Relaxed point defects in VPt2 (Immm)

Each is one defect in a periodic cell, named by the atoms that it adds and removes. Nearby atoms may have rearranged, and its site needn't be the most stable one. Unless it was free, the lattice is the bulk crystal's, which may come from another functional.

One V vacancy (Pt32V15, net moment 0.8 μB), relaxed in r2SCAN:
47
Lattice="5.448 7.6385 0 5.471 -7.6549 0 -2.724 -3.8192 -8.3628" pbc="T T T"
Pt 4.099 -9.564 -7.015
Pt 1.369 -5.726 -7.012
Pt 4.108 -5.727 -7.011
Pt 1.363 -1.928 -7.011
Pt 4.102 -1.929 -7.012
Pt 6.837 -1.919 -7.015
Pt 1.372 1.909 -7.015
Pt 4.082 1.903 -7.015
Pt 2.741 -7.641 -5.535
Pt -0.021 -3.825 -5.542
Pt 2.735 -3.827 -5.535
Pt 5.492 -3.83 -5.542
Pt 0 0 -5.542
Pt 2.73 -0.014 -5.535
Pt 5.459 -0.008 -5.532
Pt 2.724 3.819 -5.517
V 1.373 -5.737 -4.181
V 4.099 -5.727 -4.174
V -1.362 -1.91 -4.181
V 1.372 -1.927 -4.174
V 4.097 -1.918 -4.181
V 6.823 -1.908 -4.189
V 1.362 1.91 -4.181
V 4.096 1.892 -4.189
Pt 2.735 -3.827 -2.831
Pt 5.465 -3.821 -2.828
Pt 0 0 -2.846
Pt 2.703 -0.005 -2.821
Pt 5.459 -0.008 -2.828
Pt 8.216 -0.011 -2.821
Pt 2.724 3.819 -2.821
Pt 5.454 3.805 -2.828
Pt 4.093 -1.907 -1.351
Pt 6.832 -1.908 -1.352
Pt 4.087 1.892 -1.352
Pt 6.826 1.89 -1.351
Pt 4.113 -5.739 -1.348
Pt 6.823 -5.745 -1.348
Pt 1.358 -1.916 -1.348
Pt 4.096 5.729 -1.348
V 2.735 -3.827 0
V 5.468 -3.824 0
V 2.624 -0.004 0
V 5.459 -0.008 0
V 8.295 -0.012 0
V 2.724 3.819 0
V 5.451 3.808 0

One Pt vacancy (Pt31V16, net moment 0.2 μB), relaxed in r2SCAN:
47
Lattice="5.448 7.6385 0 5.471 -7.6549 0 -2.724 -3.8192 -8.3628" pbc="T T T"
V 0 -3.82 -8.357
V 5.471 -3.835 -8.357
V 2.736 -7.659 -8.341
V 0 0 -8.308
V 2.735 0.004 -8.341
V 5.459 -0.008 -8.339
Pt 1.366 -5.732 -7.003
Pt 4.106 -5.733 -7.002
Pt 6.861 -5.662 -6.965
Pt -1.39 -1.993 -6.965
Pt 6.852 -2.001 -6.97
Pt 1.365 -1.922 -7.002
Pt 4.105 -1.923 -7.003
Pt 4.067 1.985 -6.97
Pt 2.74 -7.669 -5.553
Pt 0 0 -5.554
Pt 2.731 0.014 -5.553
Pt 5.459 -0.008 -5.553
Pt -0.006 -3.824 -5.53
Pt 2.735 -3.827 -5.523
Pt 5.477 -3.831 -5.53
V 4.091 -5.751 -4.185
V 1.385 -5.745 -4.183
V 6.817 -5.736 -4.213
V -1.346 -1.919 -4.213
V 1.38 -1.904 -4.185
V 4.086 -1.91 -4.183
V 6.804 -1.93 -4.211
V 4.115 1.913 -4.211
Pt 2.724 3.819 -3.016
Pt 2.735 -3.827 -2.824
Pt 5.486 -3.831 -2.85
Pt 0 0 -2.825
Pt 2.731 0.008 -2.831
Pt 5.459 -0.008 -2.84
Pt 8.188 -0.025 -2.831
Pt 5.433 3.815 -2.85
Pt 6.835 -1.949 -1.353
Pt 4.084 1.933 -1.353
Pt 4.105 -5.731 -1.342
Pt 6.844 -5.712 -1.344
Pt 1.366 -1.924 -1.342
Pt 4.101 -1.923 -1.35
Pt 6.818 1.907 -1.35
Pt 4.075 5.695 -1.344
V 0 0 -0.056
V 5.459 -0.008 -0.007
